Relaxed structures from a DFT study of the reaction C=C + HF → C(F)-CH of one molecule with one C=C bond in hydrogenated amorphous carbon (a-C:H) with 36% H (modelled as C96H54)

They can include metastable forms, forms that only their symmetry keeps from distorting, and reference structures, such as a clean host or a free molecule. Many lattices were held, and may come from another functional. Learned potentials proposed many of the starting structures, and made any amorphous part.

A cell of the film after the reaction (96 C, 1 F and 55 H atoms), relaxed in r2SCAN+rVV10:
152
Lattice="10.7473 0.3536 -0.4012 0.3643 10.5451 0.0131 -0.4098 0.0125 10.3852" pbc="T T T"
C 4.8 7.502 -0.156
H 1.204 2.819 0.024
C 9.983 5.782 -0.034
H 1.139 10.043 0.033
C 9.765 10.297 0.137
C 3.38 7.877 0.222
C 0.445 7.963 0.244
H 3.538 2.155 0.295
H 5.852 2.402 0.308
C 6.399 5.47 0.297
C 7.717 5.781 0.287
H 10.416 1.636 0.425
C 8.075 8.292 0.38
H 1.213 4.932 0.5
H 3.846 3.855 0.653
H 2.622 5.983 0.798
C 10.298 8.053 0.78
C 6.673 8.73 0.802
C 9.647 1.03 0.921
H 8.727 1.632 0.904
C 5.468 6.567 0.933
C 9.252 9.099 0.979
C 8.278 6.913 1.068
C 9.79 6.705 1.154
H 3.25 8.21 1.259
H 6.72 9.711 1.294
H 4.658 6.075 1.48
C 6.217 7.616 1.82
H 4.105 1.482 2.169
C 7.545 7.113 2.333
C 9.998 0.84 2.405
C 8.889 9.358 2.408
C 10.336 6.289 2.499
H 1.552 2 2.667
H 3.509 3.794 2.745
H 0.391 5.202 2.834
H 4.91 9.088 2.826
H 9.827 1.822 2.859
H 7.457 6.209 2.948
H 5.796 2.898 3.136
C 5.58 8.254 3.07
C 9.363 10.422 3.061
C 0.706 0.165 3.201
C 1.72 1.047 3.182
C 4.31 1.327 3.234
H 10.601 3.899 3.239
C 8.087 8.264 3.168
H 4.999 0.481 3.295
H 4.426 5.879 3.432
H 6.745 0.934 3.506
H 8.051 3.9 3.475
H 7.939 2.181 3.681
H 4.995 7.552 3.671
H 1.222 9.755 3.724
C 4.964 2.605 3.788
C 3.928 3.74 3.758
C 10.048 6.73 3.755
C 6.806 8.715 3.843
C 3.007 0.973 3.992
C 4.644 5.018 4.05
C 7.468 1.36 4.2
H 1.847 3.405 4.152
C 10.087 3.969 4.187
C 9.126 7.81 4.163
C 8.743 3.978 4.306
C 8.5 0.299 4.412
H 3.445 10.497 4.41
C 2.77 3.378 4.74
F 9.646 0.983 4.929
C 10.721 6.17 4.937
C 5.572 5.057 5.007
C 6.928 9.301 5.023
C 2.924 1.931 5.234
H 6.161 5.956 5.195
C 5.435 2.49 5.254
H 2.253 5.318 5.324
C 9.286 8.565 5.278
H 0.817 1.519 5.372
C 10.663 4.647 5.41
C 6.729 1.665 5.475
C 8.315 9.722 5.473
H 6.356 0.696 5.746
C 8.362 4.219 5.689
H 6.077 9.508 5.67
C 5.744 3.883 5.915
C 2.482 4.39 5.856
H 0.546 8.842 5.861
C 1.685 1.533 6.029
C 10.619 8.498 5.995
C 4.26 1.851 6.059
H 4.447 0.781 6.232
C 0.334 6.712 6.271
H 1.807 0.512 6.432
C 9.483 4.572 6.368
C 7.183 3.781 6.523
H 10.191 10.766 6.489
C 1.218 3.965 6.606
C 7.399 2.249 6.848
H 3.671 5.86 6.781
C 3.467 4.813 6.992
C 8.26 10.092 7.031
C 1.508 2.506 7.149
C 4.769 4.033 7.175
H 5.282 6.652 7.175
H 7.403 5.728 7.276
C 8.889 1.813 7.364
C 4.244 2.578 7.439
C 9.57 10.84 7.368
C 0.796 6.277 7.519
H 8.311 9.088 7.469
C 9.848 2.709 7.687
C 7.17 4.739 7.697
C 9.637 4.236 7.839
C 1.179 4.906 7.832
C 7.093 10.741 7.788
C 6.49 1.527 7.884
C 0.027 8.411 7.915
C 2.819 2.451 7.993
C 5.713 4.798 8.232
C 5.365 6.298 8.209
C 10.403 9.858 8.237
C 0.55 2.096 8.322
C 2.622 4.817 8.345
H 6.465 10.058 8.343
H 2.787 1.425 8.401
C 0.592 7.211 8.472
H 0.756 1.049 8.578
C 5.164 1.99 8.552
H 6.232 6.83 8.609
C 8.319 4.409 8.661
H 4.724 1.04 8.888
C 0.23 4.383 8.928
H 8.135 3.397 9.043
C 4.187 6.631 9.045
C 2.539 3.419 9.099
H 5.763 8.703 9.084
C 3.022 5.988 9.17
C 1.013 3.128 9.375
C 5.747 4.273 9.691
H 7.799 8.24 9.678
C 10.608 9.784 9.739
H 6.724 3.825 9.797
H 8.581 10.548 9.785
C 4.969 2.952 9.855
C 8.419 5.288 9.871
C 0.738 6.855 9.898
H 2.647 8.701 9.941
H 4.637 9.644 10.049
C 0.133 5.37 10.123
C 5.259 8.742 10.051
C 3.487 3.113 10.241
C 2.209 6.631 10.283
